Relaxed surfaces of MgHf7O6N6 (Pa-3)

Miller indices refer to the conventional cell with roughly a = 10.0 Å. A slab's termination, or an adsorbate's site, needn't be the most stable one. Unless it was free, the lattice is the bulk crystal's, which may come from another functional.

A (111) slab (56 Hf, 8 Mg, 48 N and 48 O atoms), relaxed in r2SCAN with the first 74 atoms held:
160
Lattice="14.1105 0 0 7.0553 12.2201 0 0 0 25.6676" pbc="T T F"
N 7.406 0.07 10.693
N 3.413 5.771 10.693
N 10.347 6.379 10.693
O 16.008 3.317 10.807
O 8.979 8.918 10.807
O 17.345 12.205 10.807
O 14.342 6.131 10.908
O 12.249 8.954 10.908
O 15.74 9.355 10.908
Hf 5.524 1.138 11.182
Hf 10.363 4.214 11.182
Hf 5.279 6.867 11.182
Hf 12.305 6.85 11.206
Hf 16.136 7.231 11.206
Hf 13.89 10.359 11.206
Mg 7.055 4.073 11.418
Mg 14.111 4.073 11.418
Mg 10.583 10.183 11.418
Mg 17.638 10.183 11.418
Hf 12.085 0.915 11.63
Hf 1.805 1.297 11.63
Hf 7.275 10.008 11.63
Hf 8.831 1.28 11.654
Hf 3.748 3.932 11.654
Hf 8.587 7.008 11.654
O 13.879 2.016 11.928
O 19.536 11.012 11.928
O 8.916 11.413 11.928
O 12.213 4.83 12.029
O 17.932 8.162 12.029
O 12.187 11.448 12.029
N 3.764 1.768 12.143
N 10.697 2.375 12.143
N 6.705 8.076 12.143
O 6.993 2.185 12.407
O 8.722 4.964 12.407
O 5.451 5.071 12.407
N 15.715 7.088 13.261
N 12.392 7.286 13.261
N 14.225 10.066 13.261
O 14.404 4.171 13.528
O 10.521 9.88 13.528
O 17.407 10.389 13.528
N 8.978 0.705 13.646
N 3.177 4.092 13.646
N 9.01 7.423 13.646
N 12.302 0.772 13.833
N 1.573 1.181 13.833
N 7.291 10.268 13.833
Hf 13.837 2.147 14.106
Hf 12.609 5.257 14.131
Hf 17.364 8.291 14.131
Hf 12.359 10.892 14.131
Hf 19.444 10.91 14.106
Hf 9.051 11.384 14.106
Hf 3.528 2.037 14.298
Hf 10.583 2.037 14.298
Hf 7.055 8.147 14.298
Hf 14.111 8.147 14.298
Hf 7.329 1.927 14.49
Hf 5.059 4.909 14.49
Hf 8.777 5.384 14.49
Hf 15.862 5.401 14.466
Hf 10.857 8.003 14.466
Hf 15.613 11.037 14.466
N 5.483 2.893 14.764
N 8.864 3.302 14.764
N 6.819 6.025 14.764
N 12.187 3.368 14.95
N 19.211 8.871 14.95
N 10.934 12.202 14.95
O 10.814 5.905 15.069
O 17.7 6.413 15.069
O 13.817 12.122 15.069
N 14.088 2.008 7.533
N 8.806 11.236 7.533
N 19.438 11.196 7.533
O 10.522 1.841 7.842
O 3.389 2.187 7.842
O 7.255 8.192 7.842
N 7.245 2.128 8.03
N 5.275 4.882 8.03
N 16.018 4.857 7.999
N 8.645 5.211 8.03
N 10.308 8.139 7.999
N 16.006 11.444 7.999
Hf 0 0 8.25
Hf 5.329 2.812 8.401
Hf 9.011 3.209 8.401
Hf 6.826 6.199 8.401
Hf 3.145 0.173 8.514
Hf 12.388 2.637 8.514
Hf 5.633 9.409 8.514
Hf 7.178 0.074 8.62
Hf 15.589 2.911 8.576
Hf 3.53 5.967 8.62
Hf 10.458 6.179 8.62
Hf 8.837 9.484 8.576
Hf 17.906 12.045 8.576
Hf 14.454 5.935 8.837
Hf 12.023 8.955 8.837
Hf 15.854 9.55 8.837
N 12.575 6.904 8.974
N 15.954 7.438 8.974
N 13.802 10.097 8.974
N 5.139 0.704 9.247
N 10.931 4.099 9.247
N 5.096 7.417 9.247
O 13.808 3.978 9.407
O 17.872 9.97 9.407
O 10.651 10.493 9.407
N 1.655 0.889 9.612
N 12.513 0.989 9.612
N 6.997 10.342 9.612
O 8.633 3.074 10.454
O 5.401 3.206 10.454
O 7.132 5.94 10.454
N 13.991 6.23 15.362
N 15.831 9.002 15.362
N 12.51 9.209 15.362
O 14.164 1.89 16.17
O 8.665 11.228 16.17
O 19.502 11.322 16.17
N 10.406 1.676 16.438
N 3.304 2.37 16.438
N 7.456 8.174 16.438
O 16.078 4.882 16.572
O 10.3 8.075 16.572
O 15.954 11.483 16.572
O 7.361 2.152 16.788
Hf 5.247 2.715 16.817
Hf 9.136 3.186 16.817
O 5.239 4.769 16.788
O 8.566 5.299 16.788
Hf 6.783 6.319 16.817
Hf 3.368 0.14 17.062
Hf 12.306 2.847 17.062
Mg 10.791 6.097 17.101
Mg 17.546 6.297 17.101
Hf 5.492 9.234 17.062
Mg 13.995 12.046 17.101
Hf 15.511 2.838 17.276
Hf 8.813 9.588 17.276
Hf 18.008 12.014 17.276
Mg 0 0 17.424
Hf 14.283 5.974 17.359
Hf 12.142 9.084 17.359
Hf 15.906 9.383 17.359
O 5.238 0.785 17.617
O 10.811 4.144 17.617
O 5.116 7.291 17.617
O 12.545 7.063 17.793
O 15.832 7.333 17.793
O 13.955 10.045 17.793
N 13.875 4.02 17.889
N 17.802 10.006 17.889
N 10.654 10.414 17.889
O 1.708 1 18.089
O 12.391 0.979 18.089
O 7.067 10.242 18.089

A (100) slab (56 Hf, 8 Mg, 48 N and 48 O atoms), relaxed in r2SCAN:
160
Lattice="9.9777 0 0 0 9.9777 0 0 0 37.3484" pbc="T T F"
O 8.98 1.304 7.719
O 5.987 6.293 7.719
Hf 8.022 0.005 8.912
Hf 6.945 4.994 8.912
Hf 9.93 2.349 9.151
Hf 5.037 7.338 9.151
O 8.636 4.145 9.709
O 6.331 9.133 9.709
N 1.35 1.027 9.802
N 5.929 3.57 9.839
N 3.639 6.016 9.802
N 9.037 8.559 9.839
N 8.581 1.334 10.351
O 1.145 3.647 10.351
N 6.386 6.322 10.351
O 3.844 8.635 10.351
Hf 4.815 4.899 11.123
Hf 0.173 9.888 11.123
Hf 2.23 2.22 11.234
Hf 7.353 2.862 11.19
Hf 2.759 7.209 11.234
Hf 7.614 7.851 11.19
Mg 9.918 4.864 11.27
Mg 5.048 9.853 11.27
O 6.355 1.278 12.129
O 8.611 6.267 12.129
N 3.477 3.682 12.203
N 1.511 8.671 12.203
O 3.687 0.973 12.425
O 1.302 5.961 12.425
N 0.922 1.448 12.549
O 8.938 3.574 12.502
N 4.067 6.437 12.549
O 6.028 8.563 12.502
N 6.249 3.988 12.655
N 8.718 8.977 12.655
Hf 4.966 2.516 13.323
Hf 0.023 7.505 13.323
Hf 2.818 4.981 13.64
Hf 2.171 9.97 13.64
Hf 7.794 4.961 13.723
Hf 7.172 9.95 13.723
Hf 9.971 2.53 14.061
Hf 4.995 7.519 14.061
N 1.275 4.044 14.706
N 3.713 9.033 14.706
O 8.682 0.971 14.811
O 6.284 5.96 14.811
N 5.96 1.464 14.86
O 3.999 3.608 14.884
N 9.007 6.453 14.86
O 0.99 8.597 14.884
O 1.385 1.315 15.225
N 8.489 3.703 15.218
O 3.604 6.303 15.225
N 6.477 8.692 15.218
Mg 0.01 0.006 16.184
Hf 4.996 0.016 16.177
Hf 7.429 2.154 16.161
Hf 2.451 2.857 16.2
Mg 4.979 4.995 16.184
Hf 9.971 5.005 16.177
Hf 7.537 7.143 16.161
Hf 2.538 7.846 16.2
N 3.527 1.318 17.145
N 1.462 6.306 17.145
O 6.365 3.703 17.153
O 8.601 8.692 17.153
O 9.004 1.4 17.477
N 0.962 3.544 17.478
O 5.963 6.389 17.477
N 4.027 8.533 17.478
N 6.29 0.984 17.645
O 3.686 4.031 17.572
N 8.677 5.973 17.645
O 1.303 9.02 17.572
Hf 5.004 2.471 18.329
Hf 9.962 7.46 18.329
Hf 2.848 0.036 18.635
Hf 2.14 5.024 18.635
Hf 7.837 0.036 18.713
Hf 7.129 5.024 18.713
Hf 0.016 2.471 19.019
Hf 4.973 7.46 19.019
N 1.301 0.984 19.703
N 3.688 5.973 19.703
O 8.675 4.031 19.777
O 6.292 9.02 19.777
O 4.015 1.4 19.872
N 5.95 3.544 19.87
O 0.974 6.389 19.872
N 9.016 8.533 19.87
N 8.516 1.318 20.203
O 1.376 3.703 20.195
N 6.451 6.306 20.203
O 3.612 8.692 20.195
Hf 7.44 2.857 21.148
Hf 7.526 7.846 21.148
Hf 0.007 0.016 21.172
Mg 4.999 0.006 21.165
Hf 2.44 2.154 21.187
Hf 4.982 5.005 21.172
Mg 9.968 4.995 21.165
Hf 2.549 7.143 21.187
O 6.374 1.315 22.124
N 3.5 3.703 22.13
O 8.592 6.303 22.124
N 1.488 8.692 22.13
O 3.694 0.971 22.537
N 0.971 1.464 22.488
O 8.987 3.608 22.464
O 1.295 5.96 22.537
N 4.018 6.453 22.488
O 5.979 8.597 22.464
N 6.264 4.044 22.642
N 8.702 9.033 22.642
Hf 4.983 2.53 23.287
Hf 0.006 7.519 23.287
Hf 2.805 4.961 23.625
Hf 2.184 9.95 23.625
Hf 7.807 4.981 23.709
Hf 7.16 9.97 23.709
Hf 9.954 2.516 24.025
Hf 5.012 7.505 24.025
N 1.26 3.988 24.693
N 3.729 8.977 24.693
N 5.911 1.448 24.799
O 3.949 3.574 24.847
N 9.056 6.437 24.799
O 1.039 8.563 24.847
O 8.676 0.973 24.924
O 6.291 5.961 24.924
N 8.466 3.682 25.145
N 6.5 8.671 25.145
O 1.366 1.278 25.219
O 3.623 6.267 25.219
Hf 7.219 2.22 26.115
Mg 4.93 4.864 26.078
Hf 7.748 7.209 26.115
Mg 0.059 9.853 26.078
Hf 2.364 2.862 26.159
Hf 9.804 4.899 26.225
Hf 2.625 7.851 26.159
Hf 5.162 9.888 26.225
N 3.592 1.334 26.998
O 6.133 3.647 26.997
N 1.397 6.322 26.998
O 8.833 8.635 26.997
N 6.338 1.027 27.546
N 0.94 3.57 27.51
N 8.628 6.016 27.546
N 4.049 8.559 27.51
O 3.647 4.145 27.639
O 1.342 9.133 27.639
Hf 4.941 2.349 28.197
Hf 0.048 7.338 28.197
Hf 3.033 0.005 28.436
Hf 1.956 4.994 28.436
O 3.991 1.304 29.629
O 0.998 6.293 29.629

A (110) slab (56 Hf, 8 Mg, 48 N and 48 O atoms), relaxed in r2SCAN:
160
Lattice="9.9777 0 0 0 14.1105 0 0 0 29.575" pbc="T T F"
O 1.932 14.005 7.094
N 1.497 3.73 7.626
O 3.815 10.515 7.577
Hf 2.46 12.044 7.621
O 1.035 7.055 7.654
Hf 2.138 8.73 7.849
Hf 2.069 1.741 7.873
N 3.656 7.385 7.864
N 1.082 10.657 7.879
Hf 2.49 5.578 8.054
N 3.608 1.698 9.132
O 8.686 5.355 9.208
Hf 0.06 3.93 9.258
N 4.132 5.043 9.332
O 8.827 8.77 9.254
Hf 4.93 10.82 9.323
N 3.346 12.566 9.337
O 0.828 1.672 9.432
Mg 9.879 7.099 9.356
Hf 4.87 7.162 9.499
N 5.861 9.028 9.575
O 9.175 12.291 9.571
Hf 4.985 0.01 9.697
O 1.514 8.673 9.744
Hf 9.969 10.423 9.653
N 6.304 1.602 9.819
O 1.373 5.391 9.809
N 6.149 12.383 9.792
Mg 9.9 14.036 9.789
Hf 4.907 3.201 9.883
Hf 7.467 8.628 10.767
N 9.088 3.374 11.016
Hf 2.461 1.44 11.093
N 6.33 6.713 11.121
N 3.552 7.278 11.086
Hf 7.765 12.299 11.124
O 8.526 0.257 11.164
Hf 7.859 5.3 11.217
O 3.988 10.54 11.156
Hf 2.914 5.326 11.324
O 9.06 7.051 11.331
N 1.282 10.904 11.32
Hf 2.774 12.305 11.302
O 1.261 13.818 11.285
O 6.293 3.845 11.408
N 8.44 10.372 11.393
N 4.001 0.149 11.491
Hf 7.478 2.037 11.466
O 3.611 3.246 11.455
Hf 2.433 9.058 11.555
N 1.342 5.236 12.655
Hf 5.102 7.3 12.707
O 6.252 12.276 12.723
N 1.462 1.926 12.814
O 6.395 8.956 12.775
Hf 9.893 0.272 12.898
N 0.947 8.62 12.902
O 5.943 1.632 12.99
Hf 9.965 3.525 13.031
Mg 5.009 10.579 12.998
Hf 9.901 10.579 12.952
Mg 5.03 3.532 13.1
O 4.054 5.416 13.088
N 8.986 12.532 13.118
N 8.515 5.123 13.218
Hf 0.012 6.769 13.184
O 3.696 8.891 13.299
O 3.587 12.201 13.283
N 8.661 1.851 13.405
Hf 4.972 13.892 13.364
Hf 7.496 12.118 14.48
Hf 2.471 5.04 14.582
N 5.966 6.915 14.581
N 1.448 10.819 14.609
O 3.703 3.244 14.728
O 6.383 3.765 14.656
N 8.649 10.231 14.714
O 0.941 14.067 14.697
Hf 7.12 1.725 14.821
Hf 2.151 1.784 14.799
O 8.691 7.339 14.847
Hf 7.14 8.799 14.776
Hf 2.131 8.858 14.754
N 3.661 0.352 14.862
O 1.394 6.818 14.919
O 5.93 10.627 14.878
N 0.977 3.668 14.994
Hf 7.46 5.543 14.993
N 6.437 13.874 14.966
Hf 2.507 12.575 15.095
N 3.672 8.732 16.17
Hf 9.961 10.802 16.211
O 8.685 1.692 16.277
O 8.576 12.493 16.292
Hf 5.001 3.813 16.391
N 3.526 5.46 16.357
O 9.043 5.167 16.487
Mg 0.041 7.051 16.475
Hf 4.976 7.058 16.544
N 3.997 12.161 16.457
Mg 0.02 0.003 16.577
Hf 4.913 0.004 16.623
O 0.955 8.951 16.585
N 5.936 1.963 16.673
Hf 4.904 10.311 16.677
O 1.406 1.626 16.8
N 6.451 8.656 16.761
Hf 0.113 3.283 16.868
N 6.331 5.347 16.92
O 1.263 12.418 16.852
Hf 7.421 1.525 18.02
O 8.6 7.337 18.12
Hf 2.489 8.545 18.109
N 8.989 10.434 18.084
N 3.452 0.211 18.182
O 4.071 3.532 18.244
O 1.304 6.738 18.167
Hf 7.903 5.257 18.251
O 6.25 10.876 18.29
Hf 7.763 12.388 18.273
N 6.271 13.79 18.255
O 8.977 0.043 18.419
Hf 2.871 5.283 18.358
O 3.537 10.326 18.412
N 8.541 3.305 18.489
N 1.341 3.87 18.454
Hf 7.45 9.143 18.482
Hf 2.776 12.394 18.451
N 4.1 7.209 18.559
Hf 2.478 1.955 18.808
Hf 9.895 7.382 19.692
O 6.502 1.91 19.831
O 6.361 5.192 19.766
N 1.315 8.981 19.756
Mg 4.911 10.658 19.786
N 1.161 12.311 19.783
Hf 4.98 0.16 19.922
Hf 9.974 10.573 19.878
N 0.873 1.555 20
O 4.186 12.403 20.004
Hf 9.859 3.421 20.076
O 5.817 8.91 20.143
Mg 4.89 3.484 20.219
N 9.121 5.54 20.243
N 8.335 12.127 20.238
O 3.838 1.813 20.321
Hf 5.048 6.653 20.317
Hf 9.919 13.874 20.252
O 3.697 5.227 20.367
N 8.597 8.884 20.443
Hf 7.479 5.005 21.521
Hf 7.126 1.853 21.726
N 8.645 3.198 21.711
Hf 7.058 8.841 21.702
N 6.071 14.036 21.696
O 6.024 3.528 21.921
N 6.485 6.853 21.949
O 8.804 0.068 21.998
Hf 7.449 12.65 21.954
O 6.921 10.689 22.481
